Relaxed point defects in BeW4B4 (Amm2)

Each is one defect in a periodic cell, named by the atoms that it adds and removes. Nearby atoms may have rearranged, and its site needn't be the most stable one. Unless it was free, the lattice is the bulk crystal's, which may come from another functional.

One interstitial H atom (B24Be6HW24), relaxed in r2SCAN with the lattice free:
55
Lattice="0 -9.5169 0 -13.6892 0 -0.0195 13.6834 14.2754 -4.1675" pbc="T T T"
W 0.014 4.754 -4.099
W 0.014 7.933 -4.099
W 0.034 11.102 -4.089
Be 11.097 11.102 -4.025
B -1.559 6.343 -3.469
B -1.556 3.179 -3.417
B 1.595 3.172 -3.419
B 1.588 6.343 -3.424
B -1.556 9.508 -3.417
B 1.595 9.515 -3.419
W -3.751 -0.015 -2.551
W -3.751 3.185 -2.551
W -3.786 6.343 -2.593
W 3.764 0 -2.536
W 6.847 -0.003 -2.542
W 3.764 3.17 -2.536
W 6.847 3.173 -2.542
W 3.761 6.343 -2.535
W 6.841 6.343 -2.541
B 0.021 0.005 -2.39
B 0.021 3.165 -2.39
B 0.014 6.343 -2.403
B -5.28 -1.589 -1.866
B -5.27 1.585 -1.876
B -5.28 4.759 -1.866
B 5.277 -1.588 -1.847
B 5.281 1.585 -1.845
B 5.277 4.757 -1.847
W -1.518 -1.574 -1.705
W 1.548 -1.589 -1.705
W -1.523 1.585 -1.702
W 1.555 1.585 -1.701
W -1.518 4.744 -1.705
W 1.548 4.759 -1.705
H -2.401 -3.174 -1.396
B -6.842 1.585 -0.853
B -9.959 -4.76 -0.822
B -6.845 -4.757 -0.846
B -3.75 -4.78 -0.801
B -9.959 -1.587 -0.822
B -6.845 -1.59 -0.846
B -3.75 -1.567 -0.801
B -9.955 1.585 -0.82
B -3.728 1.585 -0.832
W -8.353 -6.344 -0.139
W -5.333 -6.345 -0.144
W -8.354 -3.174 -0.137
W -5.314 -3.174 -0.143
W -8.353 -0.003 -0.139
W -5.333 -0.003 -0.144
Be -11.033 -6.345 -0.043
Be -2.635 -6.347 -0.036
Be -11.03 -3.174 -0.044
Be -11.033 -0.002 -0.043
Be -2.635 0 -0.036
